Relaxed structures: Fm-3m TbAs(100) on P63cm YInO3(10-10)

9 cells of TbAs(100) on 2 of YInO3(10-10), with [01-1] along [0001]; the film is strained by +1.6% and −0.7% in the plane and +0.1% along its normal. The learned potential PET-MAD placed the film on the substrate, for up to three pairs of terminations. DFT then relaxed up to 6 Å on each side of the interface, with the rest of the substrate held and the rest of the film rigid, and the same atoms of each slab alone.

The interface (As36In48O144Tb36Y48), relaxed in r2SCAN+rVV10:
312
Lattice="0 12.2627 0 -12.5506 0 0 0 0 44.8" pbc="T T F"
O -6.499 2.427 6.717
O -0.224 2.427 6.717
O -10.788 4.937 6.697
O -4.513 4.937 6.697
O -12.323 8.56 6.713
O -6.047 8.56 6.713
O -8.037 11.066 6.696
O -1.762 11.066 6.696
O -10.409 0.913 6.858
O -4.133 0.913 6.858
In -10.732 2.919 6.864
In -4.456 2.919 6.864
O -8.414 7.045 6.857
O -2.139 7.045 6.857
In -8.092 9.051 6.863
In -1.817 9.051 6.863
Y -6.314 0.172 6.966
Y -0.039 0.172 6.966
Y -12.51 6.306 6.967
Y -6.234 6.306 6.967
O -7.234 5.012 8.415
O -0.958 5.012 8.415
O -11.591 11.144 8.415
O -5.316 11.144 8.415
In -7.398 2.899 8.522
In -1.123 2.899 8.522
Y -9.403 5.759 8.491
Y -3.128 5.759 8.491
In -11.428 9.031 8.521
In -5.152 9.031 8.521
Y -9.423 11.89 8.493
Y -3.147 11.89 8.493
O -9.456 3.286 8.564
O -3.181 3.286 8.564
O -9.369 9.418 8.564
O -3.094 9.418 8.564
O -7.438 0.788 8.762
O -1.162 0.788 8.762
O -11.387 6.92 8.763
O -5.111 6.92 8.763
O -10.546 0.805 10.21
O -4.27 0.805 10.21
O -8.28 6.937 10.209
O -2.004 6.937 10.209
O -6.312 3.218 10.342
O -0.037 3.218 10.342
O -12.513 9.351 10.342
O -6.237 9.351 10.342
In -10.48 2.882 10.381
In -4.205 2.882 10.381
Y -6.277 5.733 10.411
Y -0.001 5.733 10.411
In -8.346 9.013 10.38
In -2.071 9.013 10.38
Y -6.275 11.864 10.411
Y 0 11.864 10.411
O -10.376 4.975 10.53
O -4.101 4.975 10.53
O -8.449 11.105 10.53
O -2.174 11.105 10.53
Y -9.413 0.061 12.184
Y -3.138 0.061 12.184
O -7.138 0.8 12.184
O -0.862 0.8 12.184
O -9.413 2.484 12.184
O -3.138 2.484 12.184
In -7.321 2.879 12.184
In -1.046 2.879 12.184
O -7.495 4.981 12.184
O -1.22 4.981 12.184
Y -9.413 6.193 12.184
Y -3.138 6.193 12.184
O -11.688 6.931 12.184
O -5.413 6.931 12.184
O -9.413 8.615 12.184
O -3.138 8.615 12.184
In -11.505 9.011 12.184
In -5.23 9.011 12.184
O -11.331 11.112 12.184
O -5.056 11.112 12.184
O -10.372 4.981 13.845
O -4.097 4.981 13.845
O -8.454 11.112 13.845
O -2.179 11.112 13.845
In -10.459 2.879 13.995
In -4.184 2.879 13.995
O -6.275 3.226 13.995
O 0 3.226 13.995
Y -6.275 5.758 13.995
Y 0 5.758 13.995
In -8.367 9.011 13.995
In -2.092 9.011 13.995
O -6.275 9.357 13.995
O 0 9.357 13.995
Y -6.275 11.889 13.995
Y 0 11.889 13.995
O -10.551 0.8 14.154
O -4.275 0.8 14.154
O -8.275 6.931 14.154
O -2 6.931 14.154
O -7.413 0.8 15.648
O -1.138 0.8 15.648
O -11.413 6.931 15.648
O -5.138 6.931 15.648
In -7.321 2.879 15.806
In -1.046 2.879 15.806
O -9.413 3.226 15.807
O -3.138 3.226 15.807
Y -9.413 5.758 15.807
Y -3.138 5.758 15.807
In -11.505 9.011 15.806
In -5.229 9.011 15.806
O -9.413 9.357 15.807
O -3.138 9.357 15.807
Y -9.413 11.889 15.807
Y -3.138 11.889 15.807
O -7.234 4.981 15.957
O -0.959 4.981 15.957
O -11.592 11.112 15.957
O -5.316 11.112 15.957
Y -6.275 0.061 17.618
Y 0 0.061 17.618
O -10.275 0.8 17.618
O -4 0.8 17.618
O -6.275 2.484 17.618
O 0 2.484 17.618
In -10.459 2.879 17.618
In -4.183 2.879 17.618
O -10.633 4.981 17.618
O -4.357 4.981 17.618
Y -6.275 6.193 17.618
Y 0 6.193 17.618
O -8.551 6.931 17.618
O -2.275 6.931 17.618
O -6.275 8.615 17.618
O 0 8.615 17.618
In -8.367 9.011 17.618
In -2.092 9.011 17.618
O -8.193 11.112 17.618
O -1.918 11.112 17.618
O -7.234 4.981 19.279
O -0.959 4.981 19.279
O -11.592 11.112 19.279
O -5.316 11.112 19.279
In -7.321 2.879 19.43
In -1.046 2.879 19.43
O -9.413 3.226 19.43
O -3.138 3.226 19.43
Y -9.413 5.758 19.43
Y -3.138 5.758 19.43
In -11.505 9.011 19.43
In -5.229 9.011 19.43
O -9.413 9.357 19.43
O -3.138 9.357 19.43
Y -9.413 11.889 19.43
Y -3.138 11.889 19.43
O -7.413 0.8 19.589
O -1.138 0.8 19.589
O -11.413 6.931 19.589
O -5.138 6.931 19.589
O -10.551 0.8 21.082
O -4.275 0.8 21.082
O -8.275 6.931 21.082
O -2 6.931 21.082
In -10.459 2.879 21.241
In -4.184 2.879 21.241
O -6.275 3.226 21.241
O 0 3.226 21.241
Y -6.275 5.758 21.241
Y 0 5.758 21.241
In -8.367 9.011 21.241
In -2.092 9.011 21.241
O -6.275 9.357 21.241
O 0 9.357 21.241
Y -6.275 11.889 21.241
Y 0 11.889 21.241
O -10.372 4.981 21.392
O -4.097 4.981 21.392
O -8.454 11.112 21.392
O -2.179 11.112 21.392
Y -9.416 0.106 22.972
Y -3.132 0.115 22.967
O -7.14 0.804 23.011
O -0.866 0.838 22.987
In -7.387 2.867 23.034
O -7.501 4.973 23.04
Y -9.443 6.195 23.006
Y -3.139 6.192 23.022
O -9.43 8.581 23.031
O -3.111 8.55 23.033
O -11.321 11.091 23.027
O -9.483 2.51 23.126
O -3.16 2.562 23.093
In -1.031 2.898 23.087
O -1.209 4.986 23.093
O -11.71 6.897 23.08
O -5.436 6.978 23.074
In -11.517 8.986 23.081
O -5.071 11.134 23.084
In -5.205 9.054 23.163
O -8.463 11.092 24.539
O -2.068 11.103 24.461
O -10.41 4.888 24.686
O -4.137 5.078 24.741
O -6.306 3.116 24.816
Y -6.35 5.684 24.809
In -8.378 8.989 24.848
In -2.027 8.958 24.817
Y -0.016 11.863 24.775
O -10.602 0.773 24.94
In -4.254 2.936 24.913
Y -12.533 5.698 24.941
O -12.512 9.356 24.921
Y -6.33 11.985 24.878
O -4.208 0.826 24.967
O -0.153 3.079 25.016
O -8.282 6.898 24.967
O -6.322 9.417 24.995
In -10.54 2.83 25.1
O -1.929 6.864 25.121
O -3.603 9.583 25.905
O -7.769 0.823 26.198
O -11.294 6.993 26.296
Y -3.138 11.689 26.293
Y -9.517 11.781 26.331
O -1.205 0.566 26.541
Y -9.407 5.699 26.468
O -7.322 4.867 26.557
Y -3.098 5.778 26.612
O -9.341 9.485 26.593
In -1.56 2.607 26.74
In -7.396 2.782 26.692
In -11.364 9.007 26.772
O -11.689 11.175 26.779
O -9.503 3.406 26.928
O -3.676 3.501 26.906
In -5.371 9.248 26.871
O -0.965 4.59 27.102
O -5.202 11.479 27.069
O -4.728 7.193 27.167
Tb -0.296 11.891 28.559
Tb -4.565 3.613 29.121
As -2.549 9.84 29.099
As -2.467 1.631 29.247
As -6.777 1.737 29.241
Tb -0.417 3.951 29.237
Tb -4.802 11.828 29.204
As -10.885 1.558 29.254
Tb -8.977 3.677 29.331
As -6.79 9.742 29.259
As -6.858 5.696 29.427
As -10.874 5.833 29.363
Tb -4.715 7.575 29.363
As -10.93 9.756 29.431
As -2.576 5.783 29.506
Tb -0.509 7.832 29.549
Tb -8.815 7.77 29.583
Tb -8.817 11.879 29.643
Tb -10.993 1.639 32.222
Tb -2.518 1.642 32.189
As -4.632 3.668 32.214
As -0.459 3.704 32.24
Tb -2.567 9.882 32.186
As -4.664 11.886 32.208
Tb -6.714 1.703 32.259
As -8.865 3.662 32.282
Tb -10.917 5.71 32.29
Tb -6.733 5.698 32.273
Tb -2.585 5.715 32.309
As -8.831 7.795 32.345
As -4.645 7.781 32.317
As -0.489 7.789 32.308
Tb -10.985 9.836 32.322
Tb -6.676 9.791 32.286
As -8.817 11.856 32.319
As -0.478 11.862 32.264
As -10.93 1.647 35.16
As -6.746 1.647 35.16
As -2.563 1.647 35.16
Tb -8.835 3.692 35.19
Tb -4.652 3.692 35.19
Tb -0.468 3.692 35.19
As -10.93 5.735 35.16
As -6.746 5.735 35.16
As -2.563 5.735 35.16
Tb -8.835 7.779 35.19
Tb -4.652 7.779 35.19
Tb -0.468 7.779 35.19
As -10.93 9.822 35.16
As -6.746 9.822 35.16
As -2.563 9.822 35.16
Tb -8.835 11.867 35.19
Tb -4.652 11.867 35.19
Tb -0.468 11.867 35.19
Tb -10.93 1.651 37.978
Tb -6.746 1.651 37.978
Tb -2.563 1.651 37.978
Tb -10.93 5.738 37.978
Tb -6.746 5.738 37.978
Tb -2.563 5.738 37.978
Tb -10.93 9.826 37.978
Tb -6.746 9.826 37.978
Tb -2.563 9.826 37.978
As -8.836 3.693 38.118
As -4.652 3.693 38.118
As -0.469 3.693 38.118
As -8.836 7.781 38.118
As -4.652 7.781 38.118
As -0.469 7.781 38.118
As -8.836 11.868 38.118
As -4.652 11.868 38.118
As -0.469 11.868 38.118
